Relaxed structures: Pnma PbBi2S4(100) on R-3m GeSb2Te4(0001)

1 cell of PbBi2S4(100) on 4 of GeSb2Te4(0001), with [010] along [1-210]; the film is strained by +4.4% and +1.6% in the plane and −2.3% along its normal. The learned potential PET-MAD placed the film on the substrate, for up to three pairs of terminations. DFT then relaxed up to 6 Å on each side of the interface, with the rest of the substrate held and the rest of the film rigid, and the same atoms of each slab alone.

The interface (16 Bi, 8 Ge, 8 Pb, 32 S, 16 Sb and 32 Te atoms), relaxed in r2SCAN+rVV10:
112
Lattice="4.2598 0 0 0 14.7565 0 0 0 64" pbc="T T F"
Te 0.002 2.46 7.568
Te 2.132 6.149 7.568
Te 0.002 9.838 7.568
Te 2.132 13.527 7.568
Sb 2.136 1.232 9.267
Sb 0.006 4.921 9.267
Sb 2.136 8.61 9.267
Sb 0.006 12.299 9.267
Te 0.001 0.002 11.277
Te 2.131 3.692 11.277
Te 0.001 7.381 11.277
Te 2.131 11.07 11.277
Ge 0 2.459 12.934
Ge 2.13 6.149 12.934
Ge 0 9.838 12.934
Ge 2.13 13.527 12.934
Te 2.13 1.23 14.623
Te 0 4.919 14.623
Te 2.13 8.608 14.623
Te 0 12.297 14.623
Sb 0 0 16.631
Sb 2.13 3.689 16.631
Sb 0 7.378 16.631
Sb 2.13 11.067 16.631
Te 0 2.459 18.331
Te 2.13 6.149 18.331
Te 0 9.838 18.331
Te 2.13 13.527 18.331
Te 2.13 1.23 21.287
Te 0 4.919 21.287
Te 2.13 8.608 21.287
Te 0 12.297 21.287
Sb 0 0 22.987
Sb 2.13 3.689 22.987
Sb 0 7.378 22.987
Sb 2.13 11.067 22.987
Te 0 2.459 24.995
Te 2.13 6.149 24.995
Te 0 9.838 24.995
Te 2.13 13.527 24.995
Ge 2.13 1.23 26.684
Ge 0 4.919 26.684
Ge 2.13 8.608 26.684
Ge 0 12.297 26.684
Te 4.255 14.752 28.308
Te 2.127 3.66 28.36
Te 0.001 7.385 28.361
Te 2.128 11.064 28.419
Sb 4.257 2.489 30.336
Sb 2.13 6.181 30.326
Sb 4.255 9.874 30.423
Sb 2.124 13.492 30.373
Te 0.002 4.908 32.011
Te 2.123 1.253 32.112
Te 2.127 8.534 32.11
Te 4.25 12.344 32.081
S 2.098 11.151 34.408
Bi 4.223 2.365 34.947
Bi 4.221 9.609 35.328
S 4.224 5.039 35.485
S 4.226 14.334 35.558
S 2.095 7.953 36.266
S 2.095 2.387 36.537
Bi 2.098 12.939 36.511
Bi 2.1 5.332 37.166
S 4.221 10.898 37.609
S 4.222 6.813 38.783
Pb 2.097 8.848 38.845
Pb 4.199 1.411 38.942
S 2.094 14.132 39.033
S 2.108 3.72 39.836
Bi 4.226 12.546 40.544
Bi 4.215 5.445 41.005
S 4.224 9.899 41.21
S 4.228 0.681 41.591
S 2.095 6.961 41.932
S 2.096 12.504 42.316
Bi 2.097 2.195 42.519
Bi 2.093 9.859 42.982
S 4.227 3.928 43.687
S 4.229 8.214 44.494
Pb 2.096 6.14 44.616
Pb 4.234 13.515 44.649
S 2.096 0.835 44.767
S 2.09 11.312 45.575
Bi 4.222 2.481 46.283
Bi 4.234 9.581 46.739
S 4.227 5.126 46.952
S 4.224 14.344 47.337
S 2.097 8.067 47.666
S 2.096 2.526 48.054
Bi 2.094 12.832 48.264
Bi 2.101 5.17 48.725
S 4.226 11.095 49.429
S 4.223 6.812 50.24
Pb 4.211 1.515 50.386
Pb 2.098 8.887 50.355
S 2.098 14.194 50.509
S 2.108 3.72 51.315
Bi 4.166 12.401 52.1
Bi 4.206 5.373 52.437
S 4.133 9.795 52.575
S 4.205 0.835 53.232
S 2.088 6.91 53.43
S 2.084 12.428 53.902
Bi 2.218 2.409 54.271
Bi 2.268 9.467 54.452
S 4.166 4.175 55.165
Pb 0.034 14.137 55.577
Pb 2.442 6.189 56.058
S 4.089 8.409 56.091
S 2.135 1.001 56.421

The strained slab of Pnma PbBi2S4(100) alone (16 Bi, 8 Pb and 32 S atoms), relaxed in r2SCAN+rVV10:
56
Lattice="4.2598 0 0 0 14.7565 0 0 0 35.84" pbc="T T F"
S 2.086 11.243 6.889
Bi 4.217 2.434 7.542
Bi 4.213 9.78 7.795
S 4.219 5.064 7.915
S 4.217 14.428 8.248
S 2.086 8.01 8.746
S 2.087 2.429 9.08
Bi 2.088 12.973 9.073
Bi 2.096 5.481 9.633
S 4.214 10.93 10.153
S 4.216 6.81 11.287
Pb 2.092 8.902 11.324
Pb 4.197 1.42 11.494
S 2.09 14.132 11.588
S 2.102 3.713 12.364
Bi 4.221 12.54 13.072
Bi 4.209 5.438 13.534
S 4.219 9.892 13.739
S 4.223 0.674 14.12
S 2.09 6.954 14.461
S 2.09 12.497 14.845
Bi 2.092 2.188 15.048
Bi 2.087 9.852 15.511
S 4.221 3.921 16.216
S 4.223 8.207 17.022
Pb 2.09 6.133 17.145
Pb 4.229 13.509 17.178
S 2.091 0.828 17.295
S 2.084 11.305 18.104
Bi 4.216 2.474 18.811
Bi 4.228 9.574 19.267
S 4.221 5.119 19.48
S 4.218 14.337 19.865
S 2.092 8.06 20.195
S 2.091 2.519 20.583
Bi 2.089 12.825 20.793
Bi 2.096 5.163 21.253
S 4.22 11.088 21.957
S 4.218 6.805 22.768
Pb 4.205 1.508 22.915
Pb 2.092 8.88 22.883
S 2.092 14.187 23.038
S 2.102 3.713 23.843
Bi 4.161 12.394 24.629
Bi 4.2 5.366 24.965
S 4.127 9.788 25.104
S 4.199 0.828 25.761
S 2.083 6.903 25.958
S 2.079 12.421 26.431
Bi 2.213 2.402 26.799
Bi 2.263 9.46 26.98
S 4.16 4.168 27.693
Pb 0.028 14.13 28.106
Pb 2.437 6.182 28.587
S 4.083 8.402 28.62
S 2.129 0.995 28.95

The interface (16 Bi, 8 Ge, 8 Pb, 32 S, 16 Sb and 32 Te atoms), relaxed in r2SCAN+rVV10:
112
Lattice="4.2598 0 0 0 14.7565 0 0 0 64" pbc="T T F"
Te 0.002 2.46 7.427
Te 2.132 6.149 7.427
Te 0.002 9.838 7.427
Te 2.132 13.527 7.427
Sb 2.136 1.232 9.126
Sb 0.006 4.921 9.126
Sb 2.136 8.61 9.126
Sb 0.006 12.299 9.126
Te 0.001 0.002 11.136
Te 2.131 3.692 11.136
Te 0.001 7.381 11.136
Te 2.131 11.07 11.136
Ge 0 2.459 12.793
Ge 2.13 6.149 12.793
Ge 0 9.838 12.793
Ge 2.13 13.527 12.793
Te 2.13 1.23 14.482
Te 0 4.919 14.482
Te 2.13 8.608 14.482
Te 0 12.297 14.482
Sb 0 0 16.49
Sb 2.13 3.689 16.49
Sb 0 7.378 16.49
Sb 2.13 11.067 16.49
Te 0 2.459 18.19
Te 2.13 6.149 18.19
Te 0 9.838 18.19
Te 2.13 13.527 18.19
Te 2.13 1.23 21.145
Te 0 4.919 21.145
Te 2.13 8.608 21.145
Te 0 12.297 21.145
Sb 0 0 22.845
Sb 2.13 3.689 22.845
Sb 0 7.378 22.845
Sb 2.13 11.067 22.845
Te 0 2.459 24.854
Te 2.13 6.149 24.854
Te 0 9.838 24.854
Te 2.13 13.527 24.854
Ge 2.13 1.23 26.543
Ge 0 4.919 26.543
Ge 2.13 8.608 26.543
Ge 0 12.297 26.543
Te 4.248 -0.001 28.224
Te 2.126 3.654 28.218
Te 0.011 7.394 28.205
Te 2.129 11.052 28.242
Sb 4.255 2.453 30.241
Sb 2.125 6.207 30.174
Sb 4.254 9.81 30.239
Sb 2.12 13.583 30.227
Te 0.022 4.958 31.87
Te 4.239 12.318 31.896
Te 2.123 1.226 31.977
Te 2.125 8.538 31.951
S 1.963 10.819 34.587
S 3.869 3.302 34.889
Pb 2.237 5.59 34.865
Pb 4.11 12.458 35.359
S 3.996 7.581 35.734
Bi 2.032 2.269 36.509
Bi 2.052 9.347 36.712
S 1.885 14.07 37.076
S 1.897 4.823 37.532
S 4.038 10.894 37.737
S 3.918 1.951 38.375
Bi 4.042 6.359 38.484
Bi 3.97 14.085 38.872
S 1.9 8.034 39.611
S 1.902 12.32 40.417
Pb 4.029 10.246 40.539
Pb 1.908 2.865 40.572
S 4.03 4.941 40.69
S 4.023 0.662 41.498
Bi 1.896 6.587 42.206
Bi 1.907 13.687 42.662
S 1.901 9.232 42.875
S 1.897 3.693 43.26
S 4.031 12.173 43.589
S 4.029 6.632 43.978
Bi 4.028 2.181 44.187
Bi 4.035 9.276 44.648
S 1.899 0.445 45.352
S 1.897 10.918 46.163
Pb 1.885 5.621 46.31
Pb 4.031 12.993 46.278
S 4.031 3.544 46.432
S 4.041 7.826 47.238
Bi 1.9 1.896 47.946
Bi 1.889 9.551 48.407
S 1.898 14.005 48.612
S 1.902 4.787 48.993
S 4.029 11.067 49.335
S 4.029 1.854 49.718
Bi 4.031 6.301 49.922
Bi 4.026 13.965 50.385
S 1.9 8.034 51.09
S 1.902 12.369 51.865
Pb 4.046 10.356 51.976
Pb 1.911 2.838 52.16
S 4.027 4.943 52.179
S 4.026 0.858 53.321
Bi 1.902 6.259 53.86
S 1.897 9.295 54.394
Bi 1.909 13.53 54.42
S 1.901 3.753 54.725
S 4.034 12.083 55.212
S 4.027 6.627 55.602
Bi 4.031 1.988 55.679
Bi 4.024 9.277 55.918
S 1.9 0.509 56.567

The strained slab of Pnma PbBi2S4(100) alone (16 Bi, 8 Pb and 32 S atoms), relaxed in r2SCAN+rVV10:
56
Lattice="4.2598 0 0 0 14.7565 0 0 0 35.84" pbc="T T F"
S 1.941 10.744 6.909
S 3.903 3.45 7.238
Pb 2.176 5.586 7.277
Pb 4.094 12.342 7.726
S 3.955 7.595 8.162
Bi 2.103 2.314 8.859
Bi 2.015 9.344 9.07
S 1.884 14.086 9.435
S 1.888 4.841 9.912
S 4.003 10.93 10.103
S 3.955 1.965 10.716
Bi 4.017 6.383 10.875
Bi 3.974 14.086 11.211
S 1.902 8.043 11.993
S 1.904 12.329 12.8
Pb 4.031 10.255 12.922
Pb 1.909 2.873 12.955
S 4.032 4.949 13.072
S 4.025 0.67 13.881
Bi 1.897 6.596 14.588
Bi 1.909 13.696 15.044
S 1.902 9.24 15.257
S 1.899 3.702 15.642
S 4.032 12.182 15.972
S 4.031 6.641 16.36
Bi 4.029 2.189 16.57
Bi 4.036 9.285 17.03
S 1.901 0.453 17.734
S 1.899 10.926 18.546
Pb 1.886 5.63 18.692
Pb 4.033 13.002 18.66
S 4.033 3.552 18.815
S 4.043 7.834 19.621
Bi 1.902 1.904 20.329
Bi 1.89 9.56 20.79
S 1.899 14.013 20.995
S 1.903 4.795 21.376
S 4.03 11.075 21.717
S 4.031 1.862 22.101
Bi 4.032 6.309 22.304
Bi 4.028 13.974 22.767
S 1.902 8.043 23.472
S 1.904 12.377 24.247
Pb 4.048 10.365 24.359
Pb 1.913 2.846 24.542
S 4.028 4.952 24.562
S 4.028 0.866 25.704
Bi 1.903 6.267 26.242
S 1.899 9.303 26.777
Bi 1.911 13.538 26.802
S 1.902 3.761 27.108
S 4.035 12.092 27.595
S 4.029 6.635 27.985
Bi 4.033 1.996 28.061
Bi 4.026 9.285 28.3
S 1.902 0.518 28.949

The interface (16 Bi, 8 Ge, 8 Pb, 32 S, 16 Sb and 32 Te atoms), relaxed in r2SCAN+rVV10:
112
Lattice="4.2598 0 0 0 14.7565 0 0 0 64" pbc="T T F"
Te 0.002 2.46 6.983
Te 2.132 6.149 6.983
Te 0.002 9.838 6.983
Te 2.132 13.527 6.983
Sb 2.136 1.232 8.682
Sb 0.006 4.921 8.682
Sb 2.136 8.61 8.682
Sb 0.006 12.299 8.682
Te 0.001 0.002 10.692
Te 2.131 3.692 10.692
Te 0.001 7.381 10.692
Te 2.131 11.07 10.692
Ge 0 2.459 12.349
Ge 2.13 6.149 12.349
Ge 0 9.838 12.349
Ge 2.13 13.527 12.349
Te 2.13 1.23 14.038
Te 0 4.919 14.038
Te 2.13 8.608 14.038
Te 0 12.297 14.038
Sb 0 0 16.046
Sb 2.13 3.689 16.046
Sb 0 7.378 16.046
Sb 2.13 11.067 16.046
Te 0 2.459 17.746
Te 2.13 6.149 17.746
Te 0 9.838 17.746
Te 2.13 13.527 17.746
Te 2.13 1.23 20.702
Te 0 4.919 20.702
Te 2.13 8.608 20.702
Te 0 12.297 20.702
Sb 0 0 22.402
Sb 2.13 3.689 22.402
Sb 0 7.378 22.402
Sb 2.13 11.067 22.402
Te 0 2.459 24.41
Te 2.13 6.149 24.41
Te 0 9.838 24.41
Te 2.13 13.527 24.41
Ge 2.13 1.23 26.099
Ge 0 4.919 26.099
Ge 2.13 8.608 26.099
Ge 0 12.297 26.099
Te 2.126 3.694 27.777
Te 0.012 7.39 27.753
Te 2.131 11.034 27.784
Te 4.257 14.746 27.797
Sb 4.224 2.51 29.696
Sb 2.116 6.175 29.84
Sb 4.256 9.823 29.815
Sb 2.127 13.473 29.774
Te 2.106 1.186 31.368
Te 0.007 4.952 31.502
Te 2.125 8.594 31.54
Te 4.257 12.28 31.531
S 2.247 3.611 34.048
Pb 4.067 1.508 34.094
S 2.24 14.158 34.988
Bi 4.111 4.919 35.623
S 0.001 7.782 35.973
Bi 4.05 12.381 36.039
S 4.258 2.309 36.759
S 2.107 10.845 36.956
S 2.201 5.174 37.422
Bi 2.115 0.762 37.507
Bi 2.179 7.894 37.675
S 4.237 13.6 38.375
S 4.243 9.453 39.537
Pb 4.249 4.152 39.692
Pb 2.11 11.527 39.659
S 2.111 2.076 39.81
S 2.104 6.355 40.618
Bi 4.236 0.429 41.326
Bi 4.248 8.086 41.782
S 4.241 12.541 41.995
S 4.238 3.323 42.38
S 2.111 9.6 42.709
S 2.11 0.385 43.098
Bi 2.109 4.836 43.307
Bi 2.115 12.497 43.768
S 4.24 6.572 44.472
S 4.238 10.855 45.283
Pb 4.225 1.395 45.43
Pb 2.112 8.78 45.398
S 2.112 3.473 45.553
S 2.122 13.947 46.358
Bi 4.241 5.121 47.066
Bi 4.229 12.222 47.527
S 4.239 7.768 47.732
S 4.242 2.23 48.114
S 2.11 10.707 48.455
S 2.11 5.163 48.838
Bi 2.112 0.716 49.042
Bi 2.107 7.808 49.505
S 4.241 13.739 50.21
S 4.243 9.453 51.016
Pb 2.11 11.527 51.138
Pb 4.249 4.152 51.171
S 2.111 2.076 51.289
S 2.047 6.201 52.471
Bi 0.006 0.662 53.116
Bi 4.171 8.122 53.39
S 4.236 12.58 53.456
S 4.203 3.388 53.828
S 2.036 9.641 54.242
S 2.147 0.453 54.826
Bi 1.974 5.004 54.801
Bi 2.292 12.451 55.159
S 4.21 6.618 55.76
Pb 1.871 9.219 56.941
S 4.009 11.013 57.002

The strained slab of Pnma PbBi2S4(100) alone (16 Bi, 8 Pb and 32 S atoms), relaxed in r2SCAN+rVV10:
56
Lattice="4.2598 0 0 0 14.7565 0 0 0 38.4" pbc="T T F"
S 2.328 3.613 7.647
Pb 0.205 1.811 7.711
S 2.131 14.027 8.851
Bi 4.069 5.029 9.448
S 4.201 7.796 9.811
Bi 0.115 12.403 9.829
S 0.053 2.273 10.395
S 2.147 10.791 10.787
Bi 2.176 0.751 11.234
S 2.125 5.18 11.164
Bi 2.085 8.012 11.515
S 0.043 13.605 12.171
S 4.239 9.45 13.321
Pb 2.106 11.524 13.443
Pb 4.244 4.149 13.476
S 2.107 2.073 13.593
S 2.1 6.352 14.402
Bi 4.232 0.426 15.109
Bi 4.244 8.083 15.565
S 4.237 12.539 15.778
S 4.234 3.32 16.163
S 2.107 9.597 16.493
S 2.106 0.382 16.881
Bi 2.104 4.833 17.091
Bi 2.111 12.494 17.551
S 4.236 6.569 18.255
S 4.233 10.852 19.067
Pb 4.221 1.393 19.213
Pb 2.108 8.777 19.181
S 2.108 3.47 19.336
S 2.118 13.944 20.142
Bi 4.236 5.118 20.849
Bi 4.225 12.219 21.311
S 4.234 7.765 21.516
S 4.238 2.227 21.897
S 2.105 10.704 22.238
S 2.106 5.16 22.622
Bi 2.107 0.713 22.825
Bi 2.103 7.805 23.288
S 4.237 13.736 23.993
S 4.239 9.45 24.8
Pb 2.106 11.524 24.922
Pb 4.244 4.149 24.955
S 2.107 2.073 25.072
S 2.043 6.198 26.254
Bi 0.002 0.659 26.899
Bi 4.167 8.119 27.174
S 4.231 12.577 27.24
S 4.199 3.385 27.612
S 2.032 9.638 28.026
S 2.143 0.45 28.609
Bi 1.97 5.001 28.584
Bi 2.288 12.448 28.942
S 4.206 6.615 29.543
Pb 1.867 9.216 30.724
S 4.005 11.01 30.785
